Relaxed structures: I4/mmm BaO2(001) on Fm-3m CeO2(110)

3 cells of BaO2(001) on 2 of CeO2(110), with [100] along [1-10]; the film is strained by +1.1% and −4.6% in the plane and +1.0% along its normal. The learned potential PET-MAD placed the film on the substrate, for up to three pairs of terminations. DFT then relaxed up to 6 Å on each side of the interface, with the rest of the substrate held and the rest of the film rigid, and the same atoms of each slab alone.

The interface (18 Ba, 20 Ce and 76 O atoms), relaxed in r2SCAN+rVV10:
114
Lattice="3.8341 0 0 0 10.8444 0 0 0 51.2" pbc="T T F"
O 0 1.415 6.595
O 3.826 3.987 6.599
O 0 6.837 6.595
O 3.826 9.41 6.599
Ce 1.918 2.706 6.724
Ce 1.918 8.128 6.724
Ce 0.001 5.419 8.359
Ce 0.001 10.841 8.359
O 1.92 1.36 8.47
O 1.917 4.057 8.47
O 1.92 6.782 8.47
O 1.917 9.479 8.47
O 0.001 1.354 10.387
Ce 1.918 2.711 10.431
O 3.833 4.06 10.386
O 0.001 6.776 10.387
Ce 1.918 8.133 10.431
O 3.833 9.482 10.386
Ce 0 0 12.295
O 1.917 1.355 12.295
O 1.917 4.067 12.295
Ce 0 5.422 12.295
O 1.917 6.778 12.295
O 1.917 9.489 12.295
O 0 1.355 14.212
Ce 1.917 2.711 14.212
O 0 4.067 14.212
O 0 6.778 14.212
Ce 1.917 8.133 14.212
O 0 9.489 14.212
Ce 0 0 16.129
O 1.917 1.355 16.129
O 1.917 4.067 16.129
Ce 0 5.422 16.129
O 1.917 6.778 16.129
O 1.917 9.489 16.129
O 0 1.355 18.046
Ce 1.917 2.711 18.046
O 0 4.067 18.046
O 0 6.778 18.046
Ce 1.917 8.133 18.046
O 0 9.489 18.046
Ce 0 0.015 19.93
Ce 0 5.41 19.931
O 1.917 6.769 19.942
O 1.918 9.499 19.942
O 1.917 1.363 19.979
O 1.917 4.061 19.98
O 0.001 6.775 21.837
O 0.001 9.497 21.837
O 0.001 1.372 21.898
O 0.001 4.056 21.899
Ce 1.918 8.136 21.889
Ce 1.918 2.714 22.008
Ce 0.001 5.459 23.642
Ce 0.001 10.814 23.641
O 1.918 6.786 23.742
O 1.918 9.487 23.742
O 1.918 1.257 23.847
O 1.918 4.173 23.847
O 0.002 6.145 25.882
O 0.002 10.139 25.882
O 0.003 2.722 26.092
Ba 1.919 8.141 26.136
Ba 1.92 0.986 26.812
Ba 1.919 4.455 26.815
O 0.003 6.434 27.315
O 0.002 9.851 27.315
O 0.002 2.721 27.579
O 1.921 0.907 29.421
O 1.921 4.538 29.421
O 1.92 8.145 29.403
Ba 0.003 6.365 30.122
Ba 0.004 9.924 30.122
Ba 0.004 2.722 30.206
O 1.921 0.914 30.896
O 1.921 4.529 30.896
O 1.921 8.144 30.896
O 0.004 2.721 32.844
O 0.004 6.336 32.844
O 0.004 9.951 32.844
Ba 1.92 0.914 33.59
Ba 1.92 4.529 33.59
Ba 1.92 8.144 33.59
O 0.004 2.721 34.336
O 0.004 6.336 34.336
O 0.004 9.951 34.336
O 1.921 0.914 36.284
O 1.921 4.529 36.284
O 1.921 8.144 36.284
Ba 0.003 2.722 37.03
Ba 0.003 6.337 37.03
Ba 0.003 9.951 37.03
O 1.921 0.914 37.776
O 1.921 4.529 37.776
O 1.921 8.144 37.776
O 0.004 2.721 39.724
O 0.004 6.336 39.724
O 0.004 9.951 39.724
Ba 1.919 0.909 40.457
Ba 1.919 4.524 40.457
Ba 1.919 8.139 40.457
O 0.003 2.724 41.203
O 0.003 6.338 41.203
O 0.003 9.953 41.203
O 1.916 0.906 43.13
O 1.916 4.52 43.13
O 1.916 8.135 43.13
Ba 3.834 2.709 43.864
Ba 3.834 6.324 43.864
Ba 3.834 9.938 43.864
O 1.918 0.905 44.623
O 1.918 4.52 44.623
O 1.918 8.134 44.623

The strained slab of I4/mmm BaO2(001) alone (18 Ba and 36 O atoms), relaxed in r2SCAN+rVV10:
54
Lattice="3.8341 0 0 0 10.8444 0 0 0 32" pbc="T T F"
O 0.004 2.724 6.673
O 0.004 6.339 6.673
O 0.004 9.954 6.673
Ba 1.921 0.916 7.444
Ba 1.921 4.531 7.444
Ba 1.921 8.146 7.443
O 0.004 2.725 8.164
O 0.004 6.34 8.164
O 0.004 9.954 8.164
O 1.922 0.922 10.107
O 1.922 4.537 10.107
O 1.922 8.152 10.107
Ba 0.005 2.728 10.846
Ba 0.005 6.343 10.846
Ba 0.005 9.958 10.846
O 1.923 0.922 11.587
O 1.923 4.537 11.587
O 1.923 8.152 11.587
O 0.005 2.729 13.536
O 0.005 6.344 13.536
O 0.005 9.959 13.536
Ba 1.922 0.922 14.281
Ba 1.922 4.537 14.281
Ba 1.922 8.152 14.281
O 0.005 2.729 15.027
O 0.005 6.344 15.027
O 0.005 9.959 15.027
O 1.922 0.922 16.976
O 1.922 4.537 16.976
O 1.922 8.152 16.976
Ba 0.005 2.73 17.721
Ba 0.005 6.345 17.721
Ba 0.005 9.959 17.721
O 1.923 0.922 18.467
O 1.923 4.537 18.467
O 1.923 8.152 18.467
O 0.005 2.729 20.416
O 0.005 6.344 20.416
O 0.005 9.959 20.416
Ba 1.921 0.917 21.148
Ba 1.921 4.532 21.148
Ba 1.921 8.147 21.148
O 0.005 2.732 21.894
O 0.005 6.346 21.894
O 0.005 9.961 21.894
O 1.918 0.914 23.821
O 1.918 4.528 23.821
O 1.918 8.143 23.821
Ba 0.001 2.717 24.555
Ba 0.001 6.332 24.555
Ba 0.001 9.946 24.555
O 1.92 0.913 25.314
O 1.92 4.528 25.314
O 1.92 8.142 25.314
